Relaxed structures from a DFT study of these cases:
- the reaction N-H* + HfCl4 → N-HfCl3* + HCl at a full inhibitor layer of acetic acid (bound by AcOH + NH2* → C2H3O2* + NH3; 4.3 per nm²), less one molecule per cell, on amorphous Si3N4 with 4.3 NH2 and 4.3 NH per nm²
- HfCl4 adsorbed on a full inhibitor layer of acetic acid (bound by AcOH + NH2* → C2H3O2* + NH3; 4.3 per nm²), less one molecule per cell, on amorphous Si3N4 with 4.3 NH2 and 4.3 NH per nm²
- the reaction [C2H3O2]* + HfCl4 → Cl* + [C2H3O2]HfCl3 at a full inhibitor layer of acetic acid (bound by AcOH + NH2* → C2H3O2* + NH3; 4.3 per nm²), less one molecule per cell, on amorphous Si3N4 with 4.3 NH2 and 4.3 NH per nm²
- the reaction [C2H3O2]* + HfCl4 → Cl* + [C2H3O2]HfCl3 at a full inhibitor layer of acetic acid (bound by AcOH + NH2* → C2H3O2* + NH3; 4.3 per nm²) on amorphous Si3N4 with 4.3 NH2 and 4.3 NH per nm²
- the reaction N-H* + HfCl4 → N-HfCl3* + HCl at a full inhibitor layer of acetic acid (bound by AcOH + NH2* → C2H3O2* + NH3; 4.3 per nm²) on amorphous Si3N4 with 4.3 NH2 and 4.3 NH per nm²
- HfCl4 adsorbed on a full inhibitor layer of acetic acid (bound by AcOH + NH2* → C2H3O2* + NH3; 4.3 per nm²) on amorphous Si3N4 with 4.3 NH2 and 4.3 NH per nm²

They can include metastable forms and reference structures, such as a clean host or a free molecule. Learned potentials proposed many of the starting structures, and made any amorphous part.

A slab (C8Cl4H32HfN42O8Si31), relaxed in r2SCAN+rVV10 with the first 39 atoms held:
126
Lattice="10.7284 0 0 0.5929 10.8538 0 0 0 25" pbc="T T F"
H 2.188 4.547 6
H 5.754 2.33 6.18
H 10.494 4.261 6.169
H 3.997 7.335 6.398
H 6.981 8.052 6.418
H 3.483 2.948 6.589
H 6.258 10.457 6.727
H 5.228 4.859 6.786
Si 1.007 4.577 6.898
H 1.956 8.568 7.009
H 10.335 1.802 7.179
N 3.734 6.919 7.282
Si 5.192 1.868 7.478
N 3.711 2.662 7.536
N 8.811 6.255 7.483
H 2.967 10.382 7.474
N 5.474 0.144 7.553
H 8.732 0.884 7.606
H 11.187 8.916 7.608
N 0.959 6.191 7.706
Si 7.428 7.49 7.714
N 8.138 0.096 7.828
Si 4.791 5.75 7.882
Si 2.231 7.385 7.867
N 10.335 8.554 8.019
N 1.193 3.546 8.275
Si 10.277 6.88 8.401
N 3.258 10.443 8.433
Si 10.619 2.415 8.501
N 6.178 6.616 8.522
Si 6.697 0.455 8.707
N 6.376 2.136 8.839
Si 2.889 3.427 8.774
Si 9.291 9.658 8.783
Si 8.696 4.95 8.914
N 7.897 8.588 8.904
N 9.094 3.269 8.985
N 3.942 4.813 9.137
N 2.371 7.853 9.543
Si 2.264 0.795 9.616
N 0.544 1.15 9.566
Si 3.475 9.262 9.633
Si 7.489 3.033 9.846
N 9.805 5.957 9.786
N 7.273 4.744 9.888
N 3.09 2.26 9.986
N 4.973 8.644 10.014
Si 6.63 8.928 10.026
Si 6.416 6.199 10.216
N 7.103 10.534 10.334
N 9.641 10.539 10.302
Si 3.939 5.076 10.83
N 3.412 10.555 10.813
Si 10.519 0.274 10.888
Si 1.976 7.058 11.105
N 6.99 7.61 11.105
N 5.001 6.285 11.233
N 2.312 5.334 11.282
N 7.752 2.467 11.478
Si 10.039 5.744 11.452
Si 8.428 10.317 11.496
Si 3.684 2.446 11.596
N 4.682 3.784 11.624
Si 4.74 7.944 11.625
N 0.969 9.672 11.553
N 0.393 7.048 11.741
N 10.533 4.108 11.828
N 4.746 1.246 12.166
N 3.04 7.984 12.168
N 10.474 1.359 12.282
Si 9.4 2.781 12.33
Si 1.453 4.229 12.328
N 8.966 8.835 12.313
Si 4.371 10.703 12.266
Si 10.641 8.565 12.391
Si 6.444 1.69 12.506
N 2.231 2.689 12.534
N 8.711 6.021 12.478
Si 7.925 7.5 12.512
H 4.92 4.093 12.566
N 5.263 9.282 12.618
Si 2.109 9.383 12.823
N 7.385 0.339 12.875
Si 1.289 1.398 13.159
H 8.482 5.335 13.188
N 2.909 10.848 13.304
H 5.61 9.18 13.563
H 7.941 10.692 13.754
O 6.245 2.653 13.874
N 8.994 3.202 13.93
O 1.393 4.808 13.922
N 0.841 8.785 13.855
H 3.371 7.551 14.016
O 7.087 7.646 13.953
H 8.037 3.358 14.211
O 3.621 4.89 14.155
H 9.631 3.825 14.408
O 0.853 1.939 14.718
C 2.517 4.847 14.659
O 6.913 5.517 14.655
C 6.868 6.696 14.903
O 5.407 0.921 15.045
C 5.731 2.084 15.002
Cl 3.516 7.893 15.289
C 0.385 1.242 15.718
O 0.503 0.015 15.759
H 5.137 3.954 15.801
Cl 10.008 6.69 15.754
Hf 10.999 8.868 15.78
Cl 8.911 9.972 15.982
C 5.649 3.051 16.133
C 2.285 4.778 16.133
H 6.257 8.297 16.209
C 6.604 7.269 16.256
H 6.659 3.363 16.411
H 2.281 3.72 16.41
H 1.331 5.22 16.411
H 9.356 2.002 16.494
H 3.102 5.266 16.657
C 10.414 2.002 16.78
H 10.749 3.035 16.827
H 5.892 6.637 16.782
H 7.552 7.251 16.798
H 5.155 2.584 16.98
H 10.509 1.492 17.735
Cl 1.408 8.593 17.85

A slab (C8Cl3H31HfN42O8Si31), relaxed in r2SCAN+rVV10 with the first 39 atoms held:
124
Lattice="10.7284 0 0 0.5929 10.8538 0 0 0 25" pbc="T T F"
H 2.188 4.547 6
H 5.754 2.33 6.18
H 10.494 4.261 6.169
H 3.997 7.335 6.398
H 6.981 8.052 6.418
H 3.483 2.948 6.589
H 6.258 10.457 6.727
H 5.228 4.859 6.786
Si 1.007 4.577 6.898
H 1.956 8.568 7.009
H 10.335 1.802 7.179
N 3.734 6.919 7.282
Si 5.192 1.868 7.478
N 3.711 2.662 7.536
N 8.811 6.255 7.483
H 2.967 10.382 7.474
N 5.474 0.144 7.553
H 8.732 0.884 7.606
H 11.187 8.916 7.608
N 0.959 6.191 7.706
Si 7.428 7.49 7.714
N 8.138 0.096 7.828
Si 4.791 5.75 7.882
Si 2.231 7.385 7.867
N 10.335 8.554 8.019
N 1.193 3.546 8.275
Si 10.277 6.88 8.401
N 3.258 10.443 8.433
Si 10.619 2.415 8.501
N 6.178 6.616 8.522
Si 6.697 0.455 8.707
N 6.376 2.136 8.839
Si 2.889 3.427 8.774
Si 9.291 9.658 8.783
Si 8.696 4.95 8.914
N 7.897 8.588 8.904
N 9.094 3.269 8.985
N 3.942 4.813 9.137
N 2.371 7.853 9.543
Si 2.261 0.796 9.615
N 0.54 1.147 9.569
Si 3.476 9.262 9.639
Si 7.49 3.033 9.845
N 9.808 5.952 9.785
N 7.272 4.743 9.888
N 3.085 2.262 9.988
N 4.972 8.642 10.028
Si 6.631 8.921 10.031
Si 6.42 6.202 10.215
N 7.106 10.53 10.339
N 9.644 10.523 10.311
Si 3.941 5.085 10.831
N 3.405 10.562 10.817
Si 10.519 0.269 10.896
Si 1.974 7.061 11.1
N 7.032 7.596 11.083
N 5.009 6.291 11.239
N 2.309 5.334 11.269
N 7.754 2.467 11.478
Si 10.042 5.738 11.45
Si 8.427 10.309 11.505
Si 3.684 2.448 11.596
N 4.677 3.79 11.628
Si 4.702 7.942 11.643
N 0.96 9.676 11.589
N 0.39 7.048 11.733
N 10.539 4.103 11.83
N 3.026 7.997 12.144
N 4.744 1.245 12.163
N 10.48 1.359 12.287
Si 9.404 2.779 12.331
Si 1.459 4.236 12.326
N 8.964 8.834 12.35
Si 4.367 10.702 12.267
Si 10.638 8.554 12.395
Si 6.443 1.689 12.502
N 8.724 6.012 12.49
Si 7.93 7.485 12.504
N 2.24 2.695 12.55
H 4.926 4.1 12.566
N 5.252 9.278 12.621
Si 2.121 9.356 12.836
N 7.379 0.337 12.877
Si 1.292 1.397 13.163
H 8.505 5.343 13.22
N 2.905 10.835 13.321
H 5.663 9.194 13.541
H 7.966 10.715 13.771
O 6.236 2.656 13.868
N 8.998 3.187 13.936
O 1.396 4.858 13.901
O 7.02 7.605 13.901
N 0.848 8.746 13.877
O 3.611 5.167 14.11
H 8.04 3.344 14.214
H 9.627 3.823 14.408
C 2.514 5.059 14.619
O 0.868 1.97 14.715
O 6.963 5.493 14.683
C 6.671 6.656 14.806
O 5.362 0.939 15.036
C 5.681 2.102 14.984
H 4.901 7.551 15.544
C 0.362 1.32 15.723
H 5.006 3.968 15.73
Hf 10.937 8.928 15.738
O 0.386 0.088 15.775
Cl 9.816 6.822 15.907
C 5.877 7.239 15.926
Cl 8.843 10.087 16.022
C 5.542 3.09 16.092
C 2.282 5.064 16.094
H 1.311 5.482 16.349
H 6.379 8.126 16.317
H 6.532 3.446 16.384
H 2.308 4.02 16.423
H 3.079 5.604 16.597
H 9.396 2.008 16.692
H 10.728 3.185 16.715
H 5.735 6.498 16.707
C 10.478 2.132 16.802
H 5.041 2.625 16.936
Cl 1.936 8.463 17.284
H 10.756 1.727 17.773

A slab (C8Cl4H32HfN42O8Si31), relaxed in r2SCAN+rVV10 with the first 39 atoms held:
126
Lattice="10.7284 0 0 0.5929 10.8538 0 0 0 25" pbc="T T F"
H 2.188 4.547 6
H 5.754 2.33 6.18
H 10.494 4.261 6.169
H 3.997 7.335 6.398
H 6.981 8.052 6.418
H 3.483 2.948 6.589
H 6.258 10.457 6.727
H 5.228 4.859 6.786
Si 1.007 4.577 6.898
H 1.956 8.568 7.009
H 10.335 1.802 7.179
N 3.734 6.919 7.282
Si 5.192 1.868 7.478
N 3.711 2.662 7.536
N 8.811 6.255 7.483
H 2.967 10.382 7.474
N 5.474 0.144 7.553
H 8.732 0.884 7.606
H 11.187 8.916 7.608
N 0.959 6.191 7.706
Si 7.428 7.49 7.714
N 8.138 0.096 7.828
Si 4.791 5.75 7.882
Si 2.231 7.385 7.867
N 10.335 8.554 8.019
N 1.193 3.546 8.275
Si 10.277 6.88 8.401
N 3.258 10.443 8.433
Si 10.619 2.415 8.501
N 6.178 6.616 8.522
Si 6.697 0.455 8.707
N 6.376 2.136 8.839
Si 2.889 3.427 8.774
Si 9.291 9.658 8.783
Si 8.696 4.95 8.914
N 7.897 8.588 8.904
N 9.094 3.269 8.985
N 3.942 4.813 9.137
N 2.371 7.853 9.543
Si 2.253 0.793 9.619
N 0.533 1.144 9.581
Si 3.477 9.263 9.636
Si 7.488 3.033 9.845
N 9.81 5.954 9.782
N 7.271 4.742 9.883
N 3.086 2.256 9.982
N 4.973 8.648 10.029
Si 6.632 8.922 10.031
Si 6.422 6.201 10.214
N 7.115 10.529 10.339
N 9.657 10.505 10.322
Si 3.942 5.082 10.83
N 3.384 10.551 10.82
Si 10.511 0.291 10.93
Si 1.976 7.055 11.093
N 7.026 7.599 11.083
N 5.008 6.29 11.233
N 2.309 5.334 11.263
Si 10.039 5.738 11.444
N 7.749 2.462 11.473
Si 8.431 10.301 11.511
Si 3.683 2.445 11.591
N 4.677 3.786 11.622
Si 4.709 7.939 11.64
N 0.39 7.05 11.735
N 0.921 9.716 11.713
N 10.542 4.114 11.831
N 4.743 1.235 12.146
N 3.025 7.992 12.14
N 10.474 1.391 12.303
Si 9.395 2.798 12.333
Si 1.463 4.234 12.326
Si 4.362 10.699 12.268
Si 10.619 8.538 12.421
N 8.954 8.824 12.366
Si 6.44 1.682 12.498
N 2.24 2.692 12.537
N 8.698 5.997 12.455
Si 7.913 7.475 12.51
H 4.933 4.094 12.56
N 5.252 9.274 12.622
N 7.384 0.334 12.886
Si 2.152 9.351 12.857
Si 1.291 1.411 13.208
H 8.557 5.344 13.217
N 2.916 10.831 13.326
H 5.605 9.174 13.566
O 6.192 2.659 13.85
H 7.928 10.677 13.758
N 8.914 3.229 13.905
O 1.429 4.872 13.893
O 7.017 7.591 13.911
N 0.91 8.59 13.926
H 7.968 3.511 14.116
O 3.645 5.144 14.126
H 1.218 7.623 14.072
H 9.588 3.691 14.499
C 2.55 5.014 14.632
O 6.889 5.459 14.624
C 6.738 6.634 14.839
O 5.391 0.916 15.023
C 5.646 2.097 14.963
Cl 0.845 1.903 15.146
Cl 9.865 6.62 15.5
H 8.448 1.714 15.619
O 9.315 9.773 15.648
H 4.941 3.968 15.671
H 5.32 7.802 15.903
C 5.446 3.083 16.06
C 2.312 4.947 16.105
C 6.232 7.236 16.103
Hf 11.054 8.581 16.226
C 9.765 10.756 16.335
H 6.423 3.427 16.409
H 2.383 3.894 16.391
H 1.316 5.291 16.372
Cl 2.698 8.414 16.373
C 8.382 1.128 16.546
H 6.975 7.939 16.485
H 3.077 5.509 16.634
H 7.339 0.869 16.716
H 6.031 6.461 16.836
O 10.935 10.618 16.827
H 4.896 2.62 16.874
H 8.795 1.712 17.365
Cl 10.614 7.983 18.46

A slab (C6ClH29N42O6Si31), relaxed in r2SCAN+rVV10 with the first 39 atoms held:
115
Lattice="10.7284 0 0 0.5929 10.8538 0 0 0 25" pbc="T T F"
H 2.188 4.547 6
H 5.754 2.33 6.18
H 10.494 4.261 6.169
H 3.997 7.335 6.398
H 6.981 8.052 6.418
H 3.483 2.948 6.589
H 6.258 10.457 6.727
H 5.228 4.859 6.786
Si 1.007 4.577 6.898
H 1.956 8.568 7.009
H 10.335 1.802 7.179
N 3.734 6.919 7.282
Si 5.192 1.868 7.478
N 3.711 2.662 7.536
N 8.811 6.255 7.483
H 2.967 10.382 7.474
N 5.474 0.144 7.553
H 8.732 0.884 7.606
H 11.187 8.916 7.608
N 0.959 6.191 7.706
Si 7.428 7.49 7.714
N 8.138 0.096 7.828
Si 4.791 5.75 7.882
Si 2.231 7.385 7.867
N 10.335 8.554 8.019
N 1.193 3.546 8.275
Si 10.277 6.88 8.401
N 3.258 10.443 8.433
Si 10.619 2.415 8.501
N 6.178 6.616 8.522
Si 6.697 0.455 8.707
N 6.376 2.136 8.839
Si 2.889 3.427 8.774
Si 9.291 9.658 8.783
Si 8.696 4.95 8.914
N 7.897 8.588 8.904
N 9.094 3.269 8.985
N 3.942 4.813 9.137
N 2.371 7.853 9.543
Si 2.258 0.796 9.616
N 0.537 1.142 9.57
Si 3.481 9.261 9.635
Si 7.494 3.032 9.832
N 9.8 5.961 9.782
N 7.271 4.74 9.885
N 3.079 2.266 9.997
N 4.978 8.641 10.028
Si 6.638 8.917 10.037
Si 6.422 6.199 10.214
N 7.107 10.53 10.345
N 9.647 10.516 10.319
Si 3.931 5.091 10.828
N 3.413 10.561 10.807
Si 10.523 0.267 10.91
Si 1.961 7.073 11.106
N 7.043 7.587 11.082
N 5.01 6.289 11.237
N 2.302 5.342 11.278
Si 10.027 5.75 11.445
N 7.764 2.454 11.452
Si 8.43 10.32 11.515
Si 3.662 2.452 11.615
N 4.652 3.796 11.639
Si 4.699 7.94 11.638
N 0.954 9.682 11.629
N 11.103 7.057 11.742
N 10.52 4.107 11.791
N 3.031 7.994 12.148
N 4.74 1.257 12.187
N 10.481 1.368 12.286
Si 9.412 2.783 12.298
Si 1.434 4.228 12.303
Si 4.369 10.703 12.256
Si 10.632 8.564 12.442
N 8.949 8.846 12.379
Si 6.443 1.72 12.482
N 8.711 6.002 12.496
Si 7.929 7.482 12.51
N 2.214 2.699 12.564
H 4.911 4.103 12.573
N 5.27 9.281 12.607
N 7.393 0.379 12.892
Si 2.13 9.357 12.857
Si 1.28 1.387 13.217
H 8.607 5.323 13.25
N 2.932 10.832 13.308
H 5.558 9.151 13.567
H 7.841 10.698 13.736
O 6.255 2.764 13.796
N 8.999 3.33 13.866
O 1.278 4.908 13.855
O 6.942 7.525 13.87
N 0.859 8.788 13.883
O 3.467 5.167 14.275
H 9.792 3.656 14.404
H 8.409 2.766 14.456
C 2.31 5.219 14.641
H 0.942 8.12 14.633
C 5.854 2.28 14.995
C 7.141 6.94 15.077
O 5.665 1.101 15.19
Cl 0.82 1.803 15.19
O 8.174 6.408 15.394
H 5.081 6.558 15.419
H 4.938 4.06 15.675
C 5.917 7.045 15.931
C 5.714 3.367 16.009
C 1.879 5.597 16.025
H 0.91 6.095 16.018
H 6.644 3.938 16.066
H 5.654 8.096 16.068
H 2.637 6.208 16.509
H 1.76 4.671 16.595
H 6.094 6.581 16.897
H 5.461 2.945 16.978

A molecule (C2Cl3H3HfO2), relaxed in r2SCAN+rVV10:
11
C2Cl3H3HfO2
C -1.674 1.31 -0.098
C -0.522 0.386 0.013
O 0.515 0.539 -0.735
O -0.501 -0.591 0.82
H -2.377 1.149 0.714
H -2.169 1.127 -1.054
H -1.317 2.339 -0.115
Hf 1.491 -1.162 0.093
Cl 0.82 -3.285 -0.533
Cl 3.301 -0.741 -1.309
Cl 2.433 -1.07 2.203
